Relaxed structures from a DFT study of these cases:
- Mo in place of one Si atom in the top plane of the Si-terminated MnP-type RhSi(011) surface; axes b < a < c
- Mo in place of one Si atom 1.4 Å below the Si-terminated MnP-type RhSi(011) surface; axes b < a < c
- Mo in place of one Si atom 2.6 Å below the Si-terminated MnP-type RhSi(011) surface; axes b < a < c
- Mo in place of one Si atom 4.2 Å below the Si-terminated MnP-type RhSi(011) surface; axes b < a < c

They can include metastable forms, forms that only their symmetry keeps from distorting, and reference structures, such as a clean host or a free molecule. Many lattices were held, and may come from another functional. Learned potentials proposed many of the starting structures, and made any amorphous part.

A slab (1 Mo, 32 Rh and 31 Si atoms), relaxed in rev-vdW-DF2 with the first 20 atoms held:
64
Lattice="9.0261 0 0 -2.1576 8.7645 0 0 0 23.6" pbc="T T F"
Si 0.008 1.305 5.5
Si 6.682 4.062 5.5
Si 3.442 5.688 5.5
Si 1.09 8.444 5.5
Rh -0.078 3.615 6.226
Rh 4.418 3.594 6.226
Rh -1.174 7.976 6.226
Rh 3.356 7.998 6.226
Rh 2.271 1.739 6.491
Rh 6.801 1.761 6.491
Rh 1.209 6.143 6.491
Rh 5.705 6.121 6.491
Si 4.537 1.292 7.217
Si 2.185 4.05 7.217
Si -1.054 5.675 7.217
Si 5.619 8.432 7.217
Si 1.077 0.468 8.293
Si 7.751 3.225 8.293
Si 4.511 4.85 8.293
Si 2.159 7.607 8.293
Rh 5.502 2.734 9.055
Rh 1.017 2.769 9.053
Rh -0.095 7.118 9.052
Rh 4.456 7.15 9.051
Rh 3.349 0.874 9.273
Rh 7.897 0.922 9.283
Rh 2.303 5.306 9.28
Rh 6.785 5.26 9.287
Si 5.635 0.445 9.993
Si 3.268 3.191 9.995
Si 0.041 4.827 10.007
Si 6.702 7.576 10.014
Si -0.196 2.369 11.105
Si 5.6 4.01 11.103
Si 3.242 6.755 11.1
Si -0.002 8.375 11.109
Rh 2.076 1.923 11.814
Rh 6.558 1.907 11.831
Rh 0.969 6.285 11.83
Rh 5.508 6.318 11.837
Rh 4.417 0.038 12.013
Rh 7.849 4.423 12.037
Rh 3.363 4.464 12.034
Rh 8.959 0.074 12.062
Si 4.329 2.348 12.757
Si 1.121 3.983 12.779
Si -1.256 6.731 12.815
Si 4.526 8.381 12.799
Si 0.936 1.452 13.958
Si 6.742 3.136 13.98
Si 4.373 5.813 13.955
Si 1.212 7.488 13.959
Rh 7.675 0.959 14.594
Rh 3.271 1.089 14.551
Rh 2.128 5.22 14.624
Rh 6.712 5.443 14.603
Rh -0.041 3.55 14.766
Rh 4.427 3.556 14.788
Rh -1.05 7.943 14.842
Rh 3.396 7.905 14.816
Si 5.683 7.457 15.336
Si 5.467 1.471 15.407
Si -0.079 5.844 15.401
Mo 2.149 2.953 15.784

A slab (1 Mo, 32 Rh and 31 Si atoms), relaxed in rev-vdW-DF2 with the first 20 atoms held:
64
Lattice="9.0261 0 0 -2.1576 8.7645 0 0 0 23.6" pbc="T T F"
Si 0.008 1.305 5.5
Si 6.682 4.062 5.5
Si 3.442 5.688 5.5
Si 1.09 8.444 5.5
Rh -0.078 3.615 6.226
Rh 4.418 3.594 6.226
Rh -1.174 7.976 6.226
Rh 3.356 7.998 6.226
Rh 2.271 1.739 6.491
Rh 6.801 1.761 6.491
Rh 1.209 6.143 6.491
Rh 5.705 6.121 6.491
Si 4.537 1.292 7.217
Si 2.185 4.05 7.217
Si -1.054 5.675 7.217
Si 5.619 8.432 7.217
Si 1.077 0.468 8.293
Si 7.751 3.225 8.293
Si 4.511 4.85 8.293
Si 2.159 7.607 8.293
Rh 1.003 2.785 9.016
Rh -0.095 7.114 9.036
Rh 5.51 2.725 9.058
Rh 4.436 7.151 9.068
Rh 3.354 0.871 9.262
Rh 7.884 0.912 9.274
Rh 6.781 5.248 9.277
Rh 2.297 5.31 9.278
Si 3.306 3.21 9.956
Si 0.037 4.835 10.026
Si 6.703 7.548 9.982
Si 5.61 0.438 10.054
Si -0.216 2.366 11.086
Si 5.633 3.945 11.139
Si 3.272 6.725 11.139
Si 0.043 8.321 11.106
Rh 2.061 1.937 11.644
Rh 5.542 6.275 11.846
Rh 6.592 1.855 11.878
Rh 1.02 6.261 11.89
Rh 8.978 0.051 11.998
Rh 3.406 4.401 12.041
Rh 4.409 0.039 12.145
Rh 7.889 4.408 12.074
Si 1.154 3.979 12.808
Si 4.569 8.299 12.841
Si 4.318 2.31 12.937
Si -1.218 6.731 12.89
Mo 1.338 1.316 13.903
Si 6.967 2.983 14.006
Si 4.56 5.596 14.001
Si 1.398 7.375 14.059
Rh 7.966 0.752 14.607
Rh 2.299 5.153 14.69
Rh 6.932 5.271 14.709
Rh 0.22 3.287 14.853
Rh 3.625 7.742 14.924
Rh 3.488 0.871 14.979
Rh 4.748 3.371 15.011
Rh -0.869 7.782 15.015
Si 0.115 5.665 15.416
Si 5.864 7.251 15.407
Si 5.809 1.286 15.459
Si 2.493 2.965 15.647

A slab (1 Mo, 32 Rh and 31 Si atoms), relaxed in rev-vdW-DF2 with the first 20 atoms held:
64
Lattice="9.0261 0 0 -2.1576 8.7645 0 0 0 23.6" pbc="T T F"
Si 0.008 1.305 5.5
Si 6.682 4.062 5.5
Si 3.442 5.688 5.5
Si 1.09 8.444 5.5
Rh -0.078 3.615 6.226
Rh 4.418 3.594 6.226
Rh -1.174 7.976 6.226
Rh 3.356 7.998 6.226
Rh 2.271 1.739 6.491
Rh 6.801 1.761 6.491
Rh 1.209 6.143 6.491
Rh 5.705 6.121 6.491
Si 4.537 1.292 7.217
Si 2.185 4.05 7.217
Si -1.054 5.675 7.217
Si 5.619 8.432 7.217
Si 1.077 0.468 8.293
Si 7.751 3.225 8.293
Si 4.511 4.85 8.293
Si 2.159 7.607 8.293
Rh 1.003 2.77 9.036
Rh 5.511 2.722 9.051
Rh -0.091 7.113 9.053
Rh 4.448 7.159 9.066
Rh 3.349 0.876 9.274
Rh 7.89 0.92 9.305
Rh 2.303 5.311 9.263
Rh 6.782 5.26 9.281
Si 5.618 0.44 10.027
Si 3.275 3.177 9.958
Si 0.046 4.823 10.02
Si 6.713 7.571 10.017
Si -0.174 2.35 11.114
Si 5.649 4.002 11.081
Si 3.27 6.775 11.121
Si 0.036 8.347 11.114
Rh 2.109 1.924 11.784
Rh 1.016 6.267 11.842
Rh 6.544 1.898 11.91
Rh 5.536 6.285 11.859
Rh 3.358 4.448 11.959
Rh 4.435 0.067 12.121
Rh 8.99 0.058 12.052
Rh 7.909 4.39 12.069
Si -1.207 6.701 12.841
Si 1.138 3.942 12.857
Si 4.587 8.321 12.881
Mo 4.379 2.484 13.039
Si 1.17 1.277 13.983
Si 4.541 5.611 14.017
Si 1.39 7.354 14.023
Si 6.991 2.975 14.085
Rh 7.911 0.779 14.677
Rh 2.313 5.14 14.664
Rh 6.884 5.283 14.688
Rh 3.479 0.882 14.853
Rh 0.174 3.366 14.928
Rh 3.604 7.733 14.934
Rh -0.883 7.785 14.902
Rh 4.732 3.405 15.191
Si 0.098 5.689 15.381
Si 5.872 7.284 15.391
Si 5.755 1.258 15.506
Si 2.406 2.897 15.499

A slab (1 Mo, 32 Rh and 31 Si atoms), relaxed in rev-vdW-DF2 with the first 20 atoms held:
64
Lattice="9.0261 0 0 -2.1576 8.7645 0 0 0 23.6" pbc="T T F"
Si 0.008 1.305 5.5
Si 6.682 4.062 5.5
Si 3.442 5.688 5.5
Si 1.09 8.444 5.5
Rh -0.078 3.615 6.226
Rh 4.418 3.594 6.226
Rh -1.174 7.976 6.226
Rh 3.356 7.998 6.226
Rh 2.271 1.739 6.491
Rh 6.801 1.761 6.491
Rh 1.209 6.143 6.491
Rh 5.705 6.121 6.491
Si 4.537 1.292 7.217
Si 2.185 4.05 7.217
Si -1.054 5.675 7.217
Si 5.619 8.432 7.217
Si 1.077 0.468 8.293
Si 7.751 3.225 8.293
Si 4.511 4.85 8.293
Si 2.159 7.607 8.293
Rh 5.462 2.769 8.916
Rh 1 2.758 9.048
Rh -0.094 7.117 9.047
Rh 4.461 7.145 9.041
Rh 6.774 5.259 9.245
Rh 3.38 0.859 9.29
Rh 7.868 0.941 9.3
Rh 2.291 5.294 9.278
Si 3.227 3.164 10.049
Si 5.662 0.426 10.109
Si 0.013 4.797 10.137
Si 6.736 7.585 10.081
Mo 5.848 3.622 11.126
Si 3.474 6.582 11.149
Si 0.046 2.17 11.179
Si 0.236 8.177 11.177
Rh 5.767 6.074 11.931
Rh 2.306 1.727 11.971
Rh 1.238 6.07 11.99
Rh 3.678 4.22 12.142
Rh 6.883 1.672 12.153
Rh -1.976 8.61 12.212
Rh 2.525 8.613 12.199
Rh -0.898 4.203 12.304
Si 1.38 3.759 12.935
Si 4.545 2.122 13.031
Si -0.99 6.554 12.965
Si 4.788 8.097 12.958
Si 1.241 1.157 14.123
Si 4.708 5.548 14.118
Si 1.505 7.272 14.123
Si 7.096 2.894 14.232
Rh 2.432 5.068 14.689
Rh 8.007 0.685 14.784
Rh 3.59 0.802 14.804
Rh 7.026 5.202 14.797
Rh 0.306 3.274 14.995
Rh 3.735 7.631 14.996
Rh -0.749 7.687 15.023
Rh 4.83 3.31 15.051
Si 5.813 1.19 15.536
Si 2.558 2.82 15.506
Si 0.25 5.592 15.498
Si 6.004 7.2 15.535
